Relaxed structures: Fm-3m Al(110) on I41/amd HfSiO4(101)

8 cells of Al(110) on 3 of HfSiO4(101), with [1-10] along [1-1-1]; the film is strained by +0.9% and −3.5% in the plane and +1.6% along its normal. The learned potential PET-MAD placed the film on the substrate, for up to three pairs of terminations. DFT then relaxed up to 6 Å on each side of the interface, with the rest of the substrate held and the rest of the film rigid, and the same atoms of each slab alone.

The interface (Al72Hf30O120Si30), relaxed in r2SCAN+rVV10:
252
Lattice="5.5123 0 0 -0.6751 15.8135 0 0 0 48" pbc="T T F"
O -0.031 1.599 6.921
O 3.131 4.772 6.92
O 1.581 6.87 6.921
O 4.744 10.043 6.92
O 3.194 12.141 6.921
O 0.844 15.314 6.92
Hf 4.502 3.33 7.091
Hf 0.602 8.601 7.091
Hf 2.214 13.872 7.091
O 2.877 2.126 7.38
O 4.489 7.397 7.38
O 0.589 12.668 7.38
Si 0.278 0.205 7.661
O 0.549 4.485 7.738
Si 1.891 5.476 7.661
O 2.162 9.757 7.738
Si 3.503 10.747 7.661
O 3.774 15.028 7.738
Si 2.955 2.187 8.958
Si 4.567 7.458 8.958
Si 0.667 12.729 8.958
O 4.289 3.175 9.104
O 0.389 8.446 9.104
O 2.001 13.717 9.104
O 0.404 0.3 9.34
O 2.016 5.571 9.34
O 3.629 10.842 9.34
O 3.137 0.805 9.768
O 1.688 2.768 9.768
O 4.75 6.077 9.768
O 3.301 8.039 9.768
O 0.85 11.348 9.768
O 4.913 13.31 9.768
Hf 0.305 4.306 10.056
Hf 1.918 9.577 10.056
Hf 3.53 14.848 10.056
Hf 1.39 1.03 11.129
Hf 3.002 6.301 11.129
Hf 4.614 11.572 11.129
O -0.039 2.537 11.478
O 4.026 4.492 11.478
O 1.573 7.808 11.478
O 0.126 9.763 11.478
O 3.186 13.079 11.478
O 1.739 15.034 11.478
O 1.267 5.015 11.742
O 2.879 10.287 11.742
O 4.491 15.558 11.742
O 2.858 2.115 12.232
O 4.47 7.386 12.232
O 0.57 12.657 12.232
Si 4.162 3.079 12.252
Si 0.262 8.351 12.252
Si 1.875 13.622 12.252
O 1.097 0.812 13.374
Si 1.406 5.118 13.355
O 2.71 6.083 13.374
Si 3.018 10.39 13.355
O 4.322 11.354 13.374
Si 4.631 15.661 13.355
O 4.301 3.182 13.865
O 0.401 8.454 13.865
O 2.014 13.725 13.865
O 4.002 0.392 14.151
O 1.545 3.712 14.151
O 0.102 5.663 14.151
O 3.158 8.983 14.151
O 1.714 10.934 14.151
O 4.77 14.255 14.151
Hf 2.55 1.886 14.457
Hf 4.162 7.158 14.457
Hf 0.262 12.429 14.457
Hf 5.306 3.925 15.56
Hf 1.406 9.197 15.56
Hf 3.018 14.468 15.56
O 2.241 0.149 15.866
O 0.798 2.1 15.866
O 3.854 5.42 15.866
O 2.41 7.371 15.866
O -0.046 10.691 15.866
O 4.023 12.642 15.866
O 3.554 2.63 16.153
O 5.167 7.901 16.153
O 1.267 13.172 16.153
O 1.246 5 16.644
O 2.858 10.271 16.644
O 4.47 15.542 16.644
Si 0.937 0.693 16.663
Si 2.55 5.965 16.663
Si 4.162 11.236 16.663
Si 3.693 2.733 17.766
O 4.997 3.697 17.786
Si -0.207 8.004 17.766
O 1.097 8.969 17.786
Si 1.406 13.275 17.766
O 2.71 14.24 17.786
O 1.076 0.797 18.276
O 2.689 6.068 18.276
O 4.301 11.339 18.276
O 3.833 1.326 18.563
O 2.389 3.277 18.563
O -0.067 6.598 18.563
O 4.002 8.548 18.563
O 1.545 11.869 18.563
O 0.102 13.819 18.563
Hf 0.937 4.772 18.869
Hf 2.55 10.043 18.869
Hf 4.162 15.314 18.869
Hf 2.081 1.54 19.972
Hf 3.693 6.811 19.972
Hf -0.207 12.082 19.972
O 0.629 3.034 20.278
O 4.698 4.985 20.278
O 2.241 8.305 20.278
O 0.798 10.256 20.278
O 3.854 13.577 20.278
O 2.41 15.527 20.278
O 0.329 0.244 20.564
O 1.942 5.515 20.564
O 3.554 10.786 20.564
O 3.533 2.614 21.055
Si 4.837 3.579 21.075
O 5.146 7.885 21.055
Si 0.937 8.85 21.075
O 1.246 13.156 21.055
Si 2.55 14.121 21.075
Si 0.469 0.347 22.177
O 1.773 1.312 22.197
Si 2.081 5.618 22.177
O 3.385 6.583 22.197
Si 3.693 10.889 22.177
O 4.997 11.854 22.197
O 4.97 3.676 22.682
O 1.074 8.958 22.697
O 2.688 14.222 22.688
O 2.202 4.19 22.932
O 4.673 0.886 22.969
O 0.773 6.169 22.951
O 3.828 9.485 22.975
O 2.394 11.438 22.981
O -0.069 14.75 22.969
Hf 3.219 2.391 23.276
Hf 4.84 7.663 23.302
Hf 0.938 12.923 23.284
Hf 0.46 4.421 24.358
Hf 2.081 9.684 24.403
Hf 3.689 14.963 24.373
O 2.924 0.639 24.708
O 1.459 2.582 24.692
O 4.566 5.946 24.674
O 3.077 7.864 24.706
O 0.659 11.221 24.74
O 4.692 13.142 24.713
O 4.205 3.152 24.97
O 0.28 8.486 25.046
O 1.948 13.673 24.994
O 1.971 5.444 25.322
O 0.31 0.21 25.437
Si 1.606 1.179 25.481
Si 3.253 6.447 25.494
O 3.57 10.747 25.476
Si 4.845 11.739 25.511
Si 4.349 3.236 26.583
O 0.145 4.186 26.616
Si 2.061 13.752 26.608
Si 0.481 8.505 26.672
O 1.813 9.473 26.659
O 3.357 14.71 26.684
O 1.745 1.241 27.11
O 3.341 6.447 27.086
O 4.931 11.877 27.144
O 4.492 1.783 27.318
O 0.676 7.068 27.311
O 2.971 3.623 27.379
O 2.123 12.328 27.408
O 0.716 14.266 27.374
Hf 1.642 5.374 27.513
O 4.834 9.192 27.612
Hf 3.22 10.564 27.697
Hf 4.819 15.797 27.658
Al 2.855 1.983 28.366
Al 0.452 12.66 28.427
Al 5.055 8.868 29.508
Al -0.148 4.904 29.93
Al 2.295 8.844 29.859
Al 2.652 4.905 30.11
Al 3.807 0.262 30.176
Al 1.002 0.695 30.211
Al 4.061 13.578 30.176
Al 1.036 11.149 30.642
Al 3.793 10.932 30.797
Al 1.24 14.109 30.822
Al 4.048 2.822 31.131
Al 1.087 6.94 31.243
Al 3.889 6.996 31.185
Al 1.276 2.995 31.352
Al 2.426 9.033 32.548
Al -0.309 9.07 32.466
Al 2.641 0.853 32.561
Al 5.393 0.853 32.615
Al 2.411 12.645 32.616
Al -0.396 12.717 32.553
Al -0.197 4.928 32.678
Al 2.591 4.951 32.745
Al 4.05 2.877 34.02
Al 1.134 6.938 34.042
Al 3.894 6.964 34.017
Al 0.815 14.719 33.992
Al 3.552 14.723 34.025
Al 1.285 2.892 34.084
Al 0.996 10.827 34.076
Al 3.776 10.809 34.076
Al 0.024 0.935 35.493
Al 2.78 0.935 35.493
Al -0.145 4.888 35.493
Al 2.611 4.888 35.493
Al -0.314 8.842 35.493
Al 2.442 8.842 35.493
Al -0.483 12.795 35.493
Al 2.273 12.795 35.493
Al 1.318 2.91 36.947
Al 4.074 2.91 36.947
Al 1.149 6.864 36.947
Al 3.905 6.864 36.947
Al 0.98 10.817 36.947
Al 3.736 10.817 36.947
Al 0.811 14.771 36.947
Al 3.567 14.771 36.947
Al 0.025 0.936 38.339
Al 2.781 0.936 38.339
Al -0.144 4.889 38.339
Al 2.612 4.889 38.339
Al -0.313 8.843 38.339
Al 2.443 8.843 38.339
Al -0.481 12.796 38.339
Al 2.275 12.796 38.339
Al 1.317 2.913 39.814
Al 4.073 2.913 39.814
Al 1.148 6.866 39.814
Al 3.904 6.866 39.814
Al 0.979 10.819 39.814
Al 3.735 10.819 39.814
Al 0.81 14.773 39.814
Al 3.567 14.773 39.814
Al 0.025 0.938 41.166
Al 2.781 0.938 41.166
Al -0.143 4.891 41.166
Al 2.613 4.891 41.166
Al -0.312 8.844 41.166
Al 2.444 8.844 41.166
Al -0.481 12.798 41.166
Al 2.275 12.798 41.166

The strained slab of Fm-3m Al(110) alone (Al72), relaxed in r2SCAN+rVV10:
72
Lattice="5.5123 0 0 -0.6751 15.8135 0 0 0 25.6" pbc="T T F"
Al 0.03 0.929 7.12
Al 2.787 0.929 7.12
Al -0.139 4.882 7.12
Al 2.618 4.882 7.12
Al -0.307 8.835 7.12
Al 2.449 8.835 7.12
Al -0.476 12.789 7.12
Al 2.28 12.789 7.12
Al 1.324 2.906 8.491
Al 4.08 2.906 8.491
Al 1.155 6.859 8.491
Al 3.912 6.859 8.491
Al 0.987 10.812 8.491
Al 3.743 10.812 8.491
Al 0.818 14.766 8.491
Al 3.574 14.766 8.491
Al 0.03 0.929 9.932
Al 2.787 0.929 9.932
Al -0.138 4.882 9.932
Al 2.618 4.882 9.932
Al -0.307 8.835 9.932
Al 2.449 8.836 9.932
Al -0.476 12.789 9.932
Al 2.28 12.789 9.932
Al 1.324 2.906 11.344
Al 4.08 2.905 11.344
Al 1.155 6.859 11.344
Al 3.912 6.859 11.344
Al 0.987 10.812 11.344
Al 3.743 10.812 11.344
Al 0.818 14.766 11.344
Al 3.574 14.766 11.344
Al 0.03 0.929 12.795
Al 2.787 0.929 12.795
Al -0.138 4.883 12.795
Al 2.618 4.883 12.795
Al -0.307 8.836 12.795
Al 2.449 8.836 12.795
Al -0.476 12.789 12.795
Al 2.28 12.789 12.795
Al 1.324 2.905 14.248
Al 4.081 2.905 14.248
Al 1.156 6.858 14.248
Al 3.912 6.858 14.248
Al 0.987 10.812 14.248
Al 3.743 10.812 14.248
Al 0.818 14.765 14.248
Al 3.574 14.765 14.248
Al 0.032 0.93 15.641
Al 2.788 0.93 15.641
Al -0.137 4.884 15.641
Al 2.619 4.884 15.641
Al -0.306 8.837 15.641
Al 2.45 8.837 15.641
Al -0.475 12.79 15.641
Al 2.281 12.79 15.641
Al 1.324 2.907 17.115
Al 4.08 2.907 17.115
Al 1.155 6.86 17.115
Al 3.911 6.86 17.115
Al 0.986 10.814 17.115
Al 3.742 10.814 17.115
Al 0.817 14.767 17.115
Al 3.573 14.767 17.115
Al 0.032 0.932 18.468
Al 2.788 0.932 18.468
Al -0.137 4.885 18.468
Al 2.619 4.885 18.468
Al -0.305 8.839 18.468
Al 2.451 8.839 18.468
Al -0.474 12.792 18.468
Al 2.282 12.792 18.468
